Monoclinic Hf2Zr2C2SO from first principles

This crystal was derived from Zr4C2NO (R-3m; itself a constructed crystal) by replacing N by S, then replacing 50% of the Zr by Hf in an ordered pattern.

Method
Structure relaxed by r2SCAN in the program VASP. Relaxed separately: PBEsol (Quantum ESPRESSO) and the machine-learned potential SevenNet-l3i5.

Computing times, on virtual CPUs of a shared Intel Xeon server
Method | k-points | One run
r2SCAN (VASP) | 9×5×3 | not given
r2SCAN (GPAW) | 9×5×3 | 12 min on 8 CPUs
PBEsol (Quantum ESPRESSO) | 9×5×3 | not given
OFR2 (VASP) | 9×5×3 | not given
SCAN (VASP) | 9×5×3 | not given
SevenNet-l3i5 | n/a | 1.1 s on 1 CPU
One run is the wall time to compute the 16-atom cell from scratch, at fixed geometry with those k-points, plus any analysis of its bands, orbitals and charges, which differs between methods.

The formation energy's elemental references include diamond-cubic C and the S8 molecule. The density of states is a broadened average over interpolated bands, and can be 20% or more from the value at the Fermi level itself.

Structure
data_Hf2Zr2C2SO
_symmetry_space_group_name_H-M 'P2/m'
_symmetry_Int_Tables_number 10
_cell_length_a 5.79
_cell_length_b 3.34
_cell_length_c 11.586
_cell_angle_alpha 90
_cell_angle_beta 99.67
_cell_angle_gamma 90
loop_
_atom_site_label
_atom_site_fract_x
_atom_site_fract_y
_atom_site_fract_z
C1 0.7438 0 0.2303
C2 0.2436 0.5 0.2302
S1 0 0.5 0.5
S2 0.5 0 0.5
O1 0 0 0
O2 0.5 0.5 0
Hf1 0.1113 0 0.3357
Zr1 0.6144 0.5 0.3382
Zr2 0.8737 0.5 0.1243
Hf2 0.3765 0 0.1273

Properties
Property | Method and value
Formation energy (eV/atom) | r2SCAN gives −1.729, PBEsol gives −1.625, SevenNet-l3i5 gives −1.534
Volume per atom (Å³) | r2SCAN gives 13.80, PBEsol gives 13.48, SevenNet-l3i5 gives 14.02
Bulk modulus (GPa) | SevenNet-l3i5 gives 193
Density of states within 0.4 eV of E_F (states/eV per atom) | r2SCAN gives 0.26, PBEsol gives 0.28

It has no band gap in r2SCAN, and the states at the Fermi level are mainly Zr d and Hf d.

Stability
At 0 K, SevenNet-l3i5 finds no imaginary vibration in a supercell of 32 atoms. Its r2SCAN energy of mixing from Zr4C2SO and Hf4C2SO in the R-3m structure is +3 meV/atom.